Relaxed structures from a DFT study of these cases:
- an O vacancy near the interface of amorphous Al2O3 on amorphous InGaZn4O7
- an O vacancy with added 2 H near the interface of amorphous Al2O3 on amorphous InGaZn4O7

They can include metastable forms and reference structures, such as a clean host or a free molecule. Learned potentials proposed many of the starting structures, and made any amorphous part.

A periodic cell (Al52Ga11H2In11O154Zn44, charge +2), relaxed in r2SCAN:
274
Lattice="11 0 0 0 11 0 0 0 25.5228" pbc="T T T"
O 2.175 0.328 0.02
Al 3.614 1.363 0.054
Zn 3.556 4.387 0.055
Zn 0.544 1.327 0.196
O 5.505 3.882 0.173
O 8.561 7.763 0.185
Al 10.674 4.577 0.365
Zn 2.259 6.957 0.37
Zn 10.516 7.907 0.445
Zn 5.09 8.651 0.396
Ga 6.644 0.509 0.513
O 7.002 9.74 0.591
In 7.559 5.828 0.67
O 3.208 8.839 0.796
Zn 8.618 2.319 1.413
O 6.016 7.208 1.441
O 2.99 5.596 1.45
O 3.942 1.894 1.713
O 10.42 1.565 1.835
O 6.872 1.373 2.123
O 7.759 3.991 2.069
O 0.873 7.604 2.098
In 7.745 8.457 2.127
O 10.845 4.468 2.16
In 5.707 3.196 2.26
Zn 4.465 6.519 2.372
Zn 1.347 5.702 2.575
O 8.703 6.611 2.587
Zn 2.369 8.886 2.618
Zn 10.699 10.894 2.758
Ga 3.054 0.954 3.045
O 9.543 9.362 2.963
O 1.671 10.677 3.031
Zn 0.333 2.769 3.171
O 4.892 4.879 3.313
Zn 10.476 7.669 3.511
In 8.95 4.814 3.635
O 3.805 7.906 3.616
O 6.958 9.586 3.667
Zn 6.318 0.608 3.833
O 2.151 2.406 3.849
O 4.402 10.975 3.818
O 5.458 2.498 4.394
O 1.96 5.453 4.443
Zn 5.255 8.971 4.429
In 3.455 3.843 4.62
Ga 8.665 10.018 4.604
O 10.206 3.362 4.727
O 10.309 0.168 4.782
Zn 5.758 5.768 4.812
O 0.952 8.39 4.837
O 9.959 6.322 5.047
Zn 2.623 7.287 5.058
Zn 1.097 10.344 5.063
O 7.68 0.445 5.347
O 7.572 5.008 5.277
O 6.378 7.391 5.563
Zn 4.323 0.555 5.687
In 0.387 4.838 5.738
O 8.936 8.663 5.832
Zn 9.426 1.578 5.869
Ga 8.156 6.873 5.894
O 4.654 4.67 6.071
O 2.455 0.232 6.16
In 6.453 3.255 6.153
O 5.055 9.768 6.208
In 10.794 8.005 6.575
O 1.821 3.571 6.676
Zn 1.47 1.666 6.829
O 3.301 7.708 6.809
Zn 6.661 10.775 6.886
O 5.422 1.461 7.068
O 8.201 2.456 7.128
Zn 5.362 8.133 7.207
O 0.589 6.189 7.408
Zn 2.866 9.593 7.372
O 10.732 1.466 7.572
O 0.855 9.422 7.587
O 8.714 6.869 7.733
Zn 4.675 5.118 7.937
O 6.236 4.023 8.217
Zn 2.354 6.806 8.186
O 6.775 9.611 8.423
Zn 9.711 2.852 8.466
Ga 1.959 3.789 8.527
O 5.59 6.755 8.53
Zn 4.211 1.183 8.56
Zn 0.119 10.851 8.621
Zn 6.946 2.276 8.697
Zn 7.288 5.641 8.738
Zn 10.255 5.748 8.857
O 3.845 10.304 8.927
O 2.605 2.143 9.018
O 3.108 5.104 9.09
O 8.803 4.487 9.21
In 8.33 8.46 9.156
O 0.38 4.011 9.414
O 9.534 10.104 9.637
O 2.414 7.702 9.841
O 5.698 1.373 9.932
Zn 5.681 10.209 10.03
O 8.578 2.038 10.062
O 10.397 7.077 10.27
O 1.132 10.981 10.314
O 7.536 7.022 10.449
Zn 5.541 7.287 10.38
Ga 8.515 0.318 10.689
In 2.837 9.614 10.677
Ga 8.405 3.755 10.876
In 2.142 1.698 11.04
Zn 3.524 5.127 11.041
Ga 1.067 7.254 10.954
O 4.765 8.847 11.222
Zn 0.354 4.383 11.349
Zn 10.738 9.883 11.325
O 7.182 10.292 11.302
Ga 5.457 2.42 11.396
O 6.66 3.84 11.406
O 3.792 3.248 11.663
O 3.469 0.312 11.849
Zn 8.973 6.874 11.804
O 9.541 4.835 11.863
O 4.901 6.149 11.936
O 1.716 5.751 11.956
O 1.184 8.767 11.997
O 9.645 0.282 12.16
O 0.663 2.653 12.199
Zn 6.391 5.288 12.747
O 9.413 8.578 12.69
Ga 10.157 1.776 13.002
Zn 4.842 7.925 12.952
Zn 7.811 9.65 13.023
O 5.66 1.55 13.119
O 8.545 2.701 13.236
Al 4.1 0.573 13.451
O 7.947 6.144 13.639
Al 2.124 6.172 13.701
Zn 0.065 8.603 13.664
Zn 4.188 3.434 13.763
Zn 9.003 4.557 13.774
O 3.113 7.603 13.82
O 6.411 8.374 14.105
O 3.182 1.809 14.207
Ga 7.008 2.304 14.22
Zn 1.5 2.725 14.245
O 6.104 4.04 14.315
H 0.113 5.089 14.285
O 2.66 4.607 14.352
O 0.532 6.762 14.356
O 4.23 10.039 14.39
O 0.072 1.387 14.485
O 10.774 4.196 14.525
O 7.228 10.725 14.612
O 1.257 9.726 14.768
Al 2.851 8.945 14.934
Al 7.603 7.31 14.965
Al 5.817 9.807 15.266
Al 0.351 0.058 15.543
O 9.142 7.899 15.756
O 7.775 1.919 15.879
Al 8.115 0.218 16.043
Al 5.863 4.79 16.042
O 4.279 5.72 16.038
Al 10.815 6.872 16.002
O 9.707 10.482 15.964
O 4.637 3.247 16.216
Al 3.128 4.281 16.204
O 6.819 6.408 16.248
O 1.595 3.24 16.271
Al 10.982 4.18 16.366
H 1.073 5.65 16.454
O 9.784 5.57 16.55
O 3.075 8.289 16.548
O 5.357 0.19 16.576
O 6.357 8.912 16.706
O 0.926 0.531 17.05
O 7.304 4.178 16.985
Al 9.721 9.06 17.002
O 0.299 8.239 17.063
Al 4.885 1.794 17.191
O 9.97 3.071 17.234
Al 3.573 6.495 17.515
Al 1.618 1.987 17.555
Al 7.996 2.631 17.558
Al 8.382 5.417 17.585
Al 6.396 7.503 17.841
O 7.744 10.935 17.763
O 3.007 4.775 17.924
Al 1.882 8.634 17.853
O 3.296 1.541 17.958
Al 6.073 10.261 18.013
O 6.217 2.342 18.277
O 5.057 6.517 18.477
O 7.736 6.666 18.643
O 2.431 7.202 18.657
O 9.486 9.426 18.705
O 2.23 10.032 18.831
O 1.116 2.966 18.932
O 8.875 1.882 18.99
Al 10.217 3.121 19.097
O 9.063 4.559 19.1
O 5.899 8.828 19.084
Al 8.953 0.137 19.262
O 5.095 0.167 19.342
Al 3.331 0.34 19.268
Al 2.504 4.203 19.52
Al 5.751 3.114 19.773
O 3.946 3.132 20.108
O 6.452 4.706 20.114
O 1.113 5.308 20.076
Al 5.194 5.937 20.148
O 0.73 8.414 20.133
Al 10.002 8.48 20.088
Al 8.166 5.631 20.213
O 10.674 0.26 20.276
Al 2.008 6.971 20.366
Al 1.177 10.146 20.436
O 9.373 6.957 20.504
O 3.551 5.594 20.649
Al 5.007 8.658 20.609
O 7.753 10.838 20.567
O 2.441 0.422 20.798
Al 6.102 0.366 20.902
O 10.519 3.053 20.933
O 3.282 8.348 21.006
O 5.894 2.087 21.194
O 5.842 7.185 21.223
Al 0.552 4.384 21.443
O 9.504 9.181 21.65
Al 10.732 1.45 21.672
O 5.276 10.005 21.677
Al 4.232 2.646 21.869
O 2.174 3.771 22.049
O 8.343 5.564 22.07
O 1.81 6.643 22.164
Al 9.022 7.305 22.224
Al 8.405 10.493 22.239
O 0.948 10.058 22.37
O 9.223 1.145 22.524
Al 3.268 5.348 22.538
Al 2.338 0.321 22.595
O 3.943 1.157 22.786
O 4.697 4.103 22.825
Al 2.951 8.084 22.78
O 1.053 1.621 22.94
O 6.83 0.326 23.002
O 10.769 4.817 22.984
O 7.622 7.951 23.03
Al 5.96 7.237 23.12
O 4.192 6.842 23.182
O 10.425 7.505 23.311
O 7.538 3.387 23.411
Al 8.94 4.583 23.369
Al 10.617 9.32 23.404
Al 5.056 10.574 23.409
O 3.244 9.856 23.514
Al 7.889 1.669 23.558
Al 0.801 6.36 23.686
Al 1.628 3.267 23.786
O 8.966 9.962 23.906
Al 6.026 4.226 24.011
O 2.261 5.095 24.108
O 5.742 8.883 24.111
O 6.515 5.89 24.235
O 1.918 7.874 24.253
Al 7.701 8.904 24.571
O 3.011 2.742 24.76
Al 2.116 9.58 25.041
O 5.043 0.426 25.101
O 0.382 3.159 25.119
O 9.063 4.731 25.15
O 0.291 9.561 25.117
O 8.019 1.48 25.283
O 0.334 6.144 25.455

A periodic cell (Al52Ga11H2In11O154Zn44, charge +2), relaxed in r2SCAN:
274
Lattice="11 0 0 0 11 0 0 0 25.5228" pbc="T T T"
O 2.176 0.336 0.018
Al 3.62 1.365 0.06
Zn 3.571 4.402 0.058
Zn 0.549 1.335 0.216
O 5.526 3.912 0.171
O 8.556 7.757 0.176
Al 10.678 4.584 0.368
Zn 2.244 6.982 0.397
Zn 10.509 7.913 0.444
Zn 5.088 8.652 0.398
Ga 6.64 0.506 0.518
O 6.992 9.734 0.595
In 7.554 5.818 0.666
O 3.207 8.854 0.801
Zn 8.618 2.313 1.416
O 2.99 5.604 1.448
O 6.015 7.202 1.431
O 3.956 1.891 1.715
O 10.417 1.562 1.842
O 6.876 1.372 2.124
O 7.762 3.987 2.068
O 0.878 7.609 2.087
In 7.745 8.452 2.131
O 10.846 4.476 2.16
In 5.71 3.198 2.268
Zn 4.467 6.521 2.375
Zn 1.352 5.702 2.583
O 8.707 6.608 2.574
Zn 2.367 8.898 2.636
Zn 10.708 10.898 2.791
O 9.542 9.362 2.969
O 1.673 10.684 3.048
Ga 3.057 0.955 3.051
Zn 0.335 2.775 3.173
O 4.891 4.879 3.315
Zn 10.483 7.672 3.509
In 8.952 4.818 3.635
O 3.808 7.908 3.617
O 6.959 9.578 3.674
Zn 6.329 0.604 3.835
O 2.158 2.422 3.827
O 4.412 10.973 3.809
O 5.459 2.497 4.399
O 1.959 5.458 4.445
Zn 5.25 8.977 4.44
In 3.449 3.847 4.632
Ga 8.665 10.01 4.617
O 10.207 3.367 4.722
O 10.306 0.163 4.801
Zn 5.754 5.775 4.816
O 0.957 8.387 4.822
O 9.96 6.324 5.046
Zn 2.628 7.286 5.062
Zn 1.087 10.341 5.132
O 7.571 5.016 5.27
O 7.678 0.439 5.354
O 6.376 7.396 5.572
Zn 4.339 0.584 5.671
In 0.385 4.836 5.741
O 8.936 8.657 5.85
Zn 9.432 1.579 5.887
Ga 8.152 6.865 5.91
O 4.653 4.678 6.072
O 2.479 0.269 6.158
In 6.459 3.261 6.157
O 5.034 9.775 6.219
In 10.802 7.991 6.566
O 1.832 3.578 6.666
O 3.304 7.71 6.811
Zn 1.482 1.666 6.891
Zn 6.654 10.78 6.893
O 5.435 1.467 7.062
O 8.209 2.476 7.124
Zn 5.383 8.139 7.221
Zn 2.908 9.611 7.348
O 0.587 6.187 7.416
O 0.859 9.479 7.491
O 10.727 1.479 7.59
O 8.708 6.85 7.745
Zn 4.679 5.132 7.937
O 6.235 4.032 8.208
Zn 2.356 6.813 8.187
O 6.777 9.594 8.414
Zn 4.218 1.197 8.543
Zn 9.698 2.866 8.492
Ga 1.964 3.816 8.513
O 5.588 6.758 8.544
Zn 0.096 10.834 8.61
Zn 6.962 2.308 8.72
Zn 7.289 5.626 8.796
Zn 10.227 5.735 8.87
O 3.863 10.316 8.928
O 2.599 2.152 8.984
O 3.114 5.119 9.098
In 8.36 8.472 9.15
O 8.789 4.472 9.29
O 0.383 4.02 9.395
O 9.546 10.116 9.664
O 2.394 7.733 9.829
O 5.678 1.384 9.923
Zn 5.696 10.225 10.019
O 8.549 2.035 10.053
O 10.391 7.141 10.217
O 1.148 10.967 10.283
Zn 5.541 7.308 10.383
O 7.527 7.06 10.452
Ga 8.544 0.339 10.729
In 2.843 9.632 10.669
Ga 1.046 7.29 10.943
In 2.127 1.698 11.001
Ga 8.411 3.7 10.996
Zn 3.52 5.145 11.055
O 4.754 8.862 11.238
Zn 0.366 4.385 11.329
O 7.182 10.317 11.296
Ga 5.435 2.438 11.377
O 6.614 3.876 11.359
Zn 10.775 9.966 11.391
O 3.768 3.255 11.67
O 9.575 4.919 11.818
Zn 8.987 6.918 11.761
O 3.425 0.327 11.886
O 1.703 5.772 11.932
O 4.906 6.159 11.948
O 1.203 8.772 12.029
O 9.691 0.38 12.171
O 0.701 2.667 12.173
Zn 6.431 5.297 12.723
O 9.399 8.613 12.675
Zn 4.799 7.916 12.939
O 8.494 2.756 13.008
Zn 7.777 9.632 12.996
O 5.647 1.566 13.1
Ga 10.165 1.899 13.085
Al 4.096 0.572 13.47
O 7.96 6.148 13.631
Zn 4.183 3.423 13.742
Al 1.957 6.098 13.71
Zn 0.029 8.586 13.669
Zn 9.294 4.811 13.759
O 3.134 7.428 13.987
Ga 7.052 2.363 14.109
O 6.378 8.351 14.095
Zn 1.508 2.672 14.184
O 3.234 1.802 14.316
O 6.083 4.045 14.305
O 2.634 4.568 14.342
O 0.388 6.735 14.273
O 0.184 1.194 14.387
O 10.634 3.76 14.446
O 4.213 9.993 14.379
O 7.213 10.696 14.576
O 1.262 9.617 14.828
Al 7.57 7.283 14.96
Al 2.86 8.895 14.971
H 4.035 6.399 15.206
Al 5.821 9.791 15.247
Al 0.342 10.96 15.553
O 7.777 1.917 15.773
O 9.099 7.724 15.846
O 9.675 10.38 15.93
Al 8.119 0.207 15.978
Al 5.956 4.717 16.039
O 4.177 5.806 15.974
Al 0.019 6.789 16.015
O 6.62 6.406 16.144
Al 10.78 3.801 16.169
Al 2.983 4.309 16.186
O 1.507 3.232 16.293
O 4.607 3.375 16.268
H 1.571 6.037 16.282
O 5.338 0.192 16.555
O 10.116 5.411 16.636
O 3.125 8.314 16.617
O 6.457 8.939 16.689
O 7.452 4.19 16.95
Al 9.674 8.961 16.994
O 0.865 0.519 17.055
Al 4.846 1.818 17.129
O 0.293 8.231 17.078
O 9.854 2.877 17.279
Al 7.965 2.528 17.543
Al 1.589 1.957 17.571
Al 8.624 5.326 17.625
Al 3.476 6.539 17.553
O 7.739 0.077 17.73
Al 6.404 7.462 17.774
O 3.28 1.539 17.928
O 3.001 4.8 17.907
Al 1.857 8.667 17.875
Al 6.09 10.28 17.997
O 6.18 2.384 18.204
O 5.036 6.49 18.416
O 7.786 6.604 18.503
O 2.385 7.236 18.699
O 9.429 9.448 18.677
O 2.224 10.062 18.839
O 1.097 2.95 18.938
O 5.882 8.81 19.032
O 8.766 1.931 19.133
Al 10.197 3.07 19.157
O 9.181 4.584 19.166
O 5.109 0.174 19.336
Al 8.932 0.169 19.27
Al 3.344 0.36 19.271
Al 2.496 4.212 19.507
Al 5.755 3.116 19.739
O 3.946 3.138 20.075
O 6.467 4.716 20.068
O 1.116 5.304 20.096
Al 5.189 5.937 20.109
O 0.699 8.44 20.137
Al 9.969 8.541 20.081
Al 8.166 5.641 20.195
O 10.664 0.272 20.257
Al 1.981 6.984 20.393
Al 1.174 10.167 20.438
O 9.269 7.042 20.466
O 3.555 5.596 20.632
Al 5.004 8.663 20.582
O 7.738 10.801 20.564
O 2.44 0.449 20.796
Al 6.104 0.372 20.918
O 10.543 3.023 20.972
O 3.276 8.358 21.004
O 5.892 2.1 21.163
O 5.846 7.184 21.183
Al 0.573 4.359 21.456
Al 10.743 1.422 21.703
O 9.523 9.212 21.668
O 5.271 9.999 21.667
Al 4.223 2.662 21.85
O 2.207 3.758 22.049
O 8.386 5.563 22.047
O 1.82 6.649 22.171
Al 9.02 7.315 22.212
Al 8.388 10.486 22.247
O 0.935 10.1 22.361
O 9.221 1.13 22.529
Al 3.284 5.35 22.532
Al 2.347 0.337 22.597
O 3.957 1.165 22.768
O 4.715 4.112 22.806
Al 2.966 8.09 22.784
O 6.817 0.342 22.977
O 1.065 1.629 22.962
O 10.792 4.812 22.99
O 7.619 7.968 23.006
Al 5.967 7.241 23.098
O 4.206 6.846 23.163
O 10.433 7.507 23.289
O 7.549 3.392 23.397
Al 8.957 4.584 23.363
Al 10.606 9.331 23.394
Al 5.052 10.577 23.404
O 3.24 9.867 23.508
Al 7.888 1.673 23.555
Al 0.811 6.364 23.69
Al 1.647 3.273 23.8
O 8.949 9.963 23.917
Al 6.038 4.234 23.999
O 2.276 5.097 24.101
O 5.741 8.884 24.105
O 6.536 5.897 24.205
O 1.932 7.878 24.254
Al 7.692 8.898 24.573
O 3.039 2.749 24.76
Al 2.115 9.587 25.042
O 5.044 0.427 25.093
O 0.404 3.168 25.135
O 9.07 4.731 25.144
O 0.29 9.56 25.102
O 8.007 1.482 25.279
O 0.335 6.152 25.449

A periodic cell (Al52Ga11H2In11O154Zn44), relaxed in r2SCAN:
274
Lattice="11 0 0 0 11 0 0 0 25.5228" pbc="T T T"
Al 3.602 1.359 0.038
Zn 3.538 4.381 0.066
Zn 0.532 1.326 0.227
O 5.482 3.862 0.158
O 8.554 7.758 0.171
Al 10.66 4.565 0.358
Zn 2.208 6.986 0.428
Zn 5.072 8.638 0.41
Ga 6.623 0.498 0.516
Zn 10.494 7.892 0.487
O 6.993 9.731 0.589
In 7.543 5.802 0.69
O 3.191 8.857 0.797
Zn 8.601 2.295 1.434
O 2.977 5.592 1.442
O 5.989 7.2 1.425
O 3.925 1.876 1.694
O 10.398 1.534 1.823
O 6.85 1.362 2.118
O 7.72 3.958 2.056
O 10.839 4.449 2.139
O 0.877 7.587 2.078
In 7.737 8.432 2.136
In 5.669 3.175 2.283
Zn 4.459 6.491 2.39
O 8.645 6.554 2.522
Zn 1.342 5.662 2.6
Zn 2.371 8.883 2.656
Zn 10.714 10.875 2.786
O 9.549 9.325 2.96
O 1.674 10.67 3.012
Ga 3.053 0.942 3.057
Zn 0.322 2.75 3.172
O 4.872 4.851 3.333
Zn 10.519 7.672 3.537
In 8.93 4.792 3.624
O 3.809 7.892 3.615
O 6.972 9.569 3.674
Zn 6.347 0.571 3.822
O 2.143 2.403 3.825
O 4.427 10.939 3.761
O 5.406 2.445 4.441
Zn 5.232 8.996 4.431
O 1.939 5.456 4.457
Ga 8.684 10.007 4.616
O 10.176 3.334 4.703
In 3.415 3.839 4.693
O 10.321 0.148 4.78
Zn 5.753 5.781 4.815
O 0.983 8.397 4.814
O 9.936 6.34 4.995
Zn 2.632 7.263 5.073
Zn 1.111 10.352 5.147
O 7.695 0.445 5.336
O 7.563 5.008 5.265
O 6.394 7.412 5.548
Zn 4.404 0.676 5.619
Zn 9.441 1.609 5.832
In 0.348 4.832 5.763
Ga 8.175 6.877 5.88
O 8.949 8.681 5.877
O 2.545 0.315 6.092
O 4.686 4.684 6.087
In 6.472 3.275 6.16
O 5.039 9.814 6.211
O 1.897 3.6 6.648
In 10.834 8.048 6.579
Zn 1.491 1.699 6.768
O 3.348 7.728 6.799
Zn 6.678 10.786 6.888
O 5.488 1.474 7.103
O 8.222 2.468 7.122
Zn 5.404 8.142 7.191
Zn 2.999 9.662 7.284
O 0.613 6.243 7.408
O 0.932 9.56 7.432
O 10.766 1.497 7.536
O 8.7 6.831 7.721
Zn 4.691 5.122 7.952
Zn 2.393 6.834 8.172
O 6.248 4.021 8.253
Zn 9.735 2.889 8.421
O 6.791 9.603 8.416
Ga 1.987 3.808 8.508
O 5.6 6.767 8.534
Zn 4.233 1.21 8.55
Zn 0.15 10.882 8.578
Zn 6.964 2.256 8.681
Zn 7.297 5.645 8.722
Zn 10.277 5.761 8.829
O 3.886 10.328 8.929
O 2.65 2.179 9.034
O 3.12 5.133 9.102
In 8.368 8.45 9.111
O 8.824 4.507 9.21
O 0.407 4.019 9.404
O 9.568 10.11 9.624
O 2.405 7.744 9.827
O 5.717 1.372 9.948
Zn 5.71 10.216 10.017
O 8.614 2.043 10.056
O 10.405 7.083 10.27
O 1.156 10.995 10.285
Zn 5.566 7.306 10.378
O 7.55 7.048 10.458
Ga 8.541 0.321 10.672
In 2.861 9.639 10.655
Ga 8.426 3.762 10.851
Ga 1.079 7.262 10.945
In 2.147 1.721 11.024
Zn 3.541 5.134 11.033
O 4.778 8.862 11.23
Zn 0.37 4.387 11.327
Zn 10.779 9.907 11.283
O 7.194 10.327 11.314
Ga 5.482 2.42 11.402
O 6.698 3.826 11.447
O 3.826 3.264 11.693
Zn 8.988 6.88 11.788
O 3.437 0.322 11.887
O 9.557 4.834 11.868
O 4.914 6.156 11.944
O 1.728 5.767 11.965
O 1.182 8.775 11.998
O 9.666 0.266 12.163
O 0.675 2.664 12.224
Zn 6.409 5.294 12.742
O 9.392 8.549 12.749
Zn 4.845 7.924 12.942
Ga 10.168 1.769 12.997
Zn 7.821 9.66 13.013
O 5.666 1.543 13.14
O 8.562 2.685 13.281
Al 4.097 0.59 13.47
Zn 0.07 8.611 13.649
Zn 4.183 3.458 13.732
O 7.95 6.127 13.666
Al 2.127 6.183 13.7
Zn 9.017 4.547 13.76
O 3.12 7.609 13.832
O 6.398 8.361 14.128
Ga 7.006 2.316 14.228
Zn 1.507 2.729 14.232
O 3.204 1.83 14.256
O 6.098 4.044 14.329
H 0.121 5.1 14.289
O 2.664 4.624 14.37
O 0.541 6.773 14.373
O 4.226 10.05 14.41
O 0.078 1.389 14.494
O 10.785 4.208 14.537
O 7.234 10.702 14.631
O 1.258 9.727 14.784
Al 2.853 8.951 14.936
Al 7.609 7.307 14.963
Al 5.815 9.795 15.268
Al 0.354 0.062 15.548
O 9.135 7.901 15.781
O 7.76 1.911 15.898
Al 5.863 4.786 16.044
O 4.29 5.729 16.049
Al 10.81 6.877 16.007
O 9.71 10.492 15.982
Al 8.111 0.216 16.052
Al 3.133 4.284 16.203
O 1.599 3.245 16.277
O 4.645 3.261 16.252
O 6.846 6.405 16.274
Al 10.986 4.189 16.368
H 1.067 5.655 16.476
O 5.356 0.192 16.59
O 9.782 5.575 16.564
O 3.074 8.29 16.554
O 6.323 8.907 16.723
O 7.296 4.174 16.992
Al 9.722 9.065 17.008
O 0.928 0.532 17.058
O 0.298 8.242 17.073
Al 4.887 1.794 17.198
O 9.977 3.071 17.231
Al 3.57 6.499 17.517
Al 1.621 1.992 17.552
Al 7.996 2.636 17.562
Al 8.357 5.436 17.57
O 7.74 10.913 17.77
O 3.002 4.782 17.927
Al 6.391 7.506 17.855
Al 1.881 8.636 17.854
O 3.296 1.537 17.964
Al 6.063 10.26 18.023
O 6.222 2.332 18.29
O 5.05 6.524 18.488
O 7.726 6.667 18.662
O 2.426 7.204 18.66
O 9.486 9.419 18.712
O 2.225 10.029 18.836
O 1.117 2.965 18.934
O 8.88 1.873 18.98
Al 10.214 3.121 19.088
O 9.046 4.551 19.088
O 5.903 8.829 19.101
Al 8.946 0.129 19.263
Al 3.325 0.338 19.277
O 5.087 0.163 19.357
Al 2.5 4.205 19.523
Al 5.744 3.106 19.777
O 3.94 3.127 20.104
O 6.444 4.699 20.112
O 1.103 5.309 20.07
O 0.726 8.412 20.139
Al 9.999 8.468 20.089
Al 8.164 5.623 20.209
Al 5.188 5.93 20.154
O 10.666 0.258 20.276
Al 2.003 6.969 20.369
Al 1.167 10.144 20.445
O 9.385 6.939 20.503
O 3.542 5.587 20.643
Al 5.002 8.648 20.616
O 7.745 10.839 20.565
O 2.431 0.413 20.805
Al 6.097 0.362 20.925
O 10.507 3.053 20.921
O 3.277 8.338 21.006
O 5.883 2.085 21.198
O 5.837 7.175 21.225
Al 0.542 4.383 21.438
O 9.484 9.172 21.636
Al 10.72 1.452 21.668
O 5.268 9.992 21.681
Al 4.216 2.641 21.869
O 2.167 3.764 22.03
O 8.329 5.561 22.061
O 1.804 6.638 22.16
Al 9.014 7.301 22.221
Al 8.4 10.487 22.236
O 0.928 10.058 22.375
O 9.211 1.144 22.518
Al 3.258 5.338 22.539
Al 2.323 0.317 22.609
O 3.933 1.147 22.776
O 4.689 4.1 22.811
Al 2.947 8.07 22.787
O 1.043 1.626 22.917
O 6.82 0.321 22.982
O 10.751 4.815 22.969
O 7.613 7.948 23.025
Al 5.955 7.225 23.128
O 4.187 6.827 23.174
O 10.424 7.5 23.292
O 7.523 3.379 23.395
Al 8.922 4.581 23.367
Al 10.61 9.309 23.421
Al 5.042 10.552 23.414
O 3.235 9.838 23.5
Al 7.876 1.664 23.559
Al 0.798 6.355 23.693
Al 1.618 3.263 23.78
O 8.957 9.957 23.898
Al 6.011 4.216 24.012
O 2.242 5.08 24.09
O 5.728 8.87 24.111
O 6.513 5.876 24.224
O 1.918 7.858 24.257
Al 7.695 8.896 24.578
O 3.011 2.741 24.736
Al 2.103 9.57 25.04
O 5.029 0.415 25.084
O 0.373 3.151 25.103
O 9.051 4.72 25.137
O 0.282 9.536 25.119
O 7.994 1.469 25.277
O 0.313 6.135 25.441
O 2.155 0.335 25.463
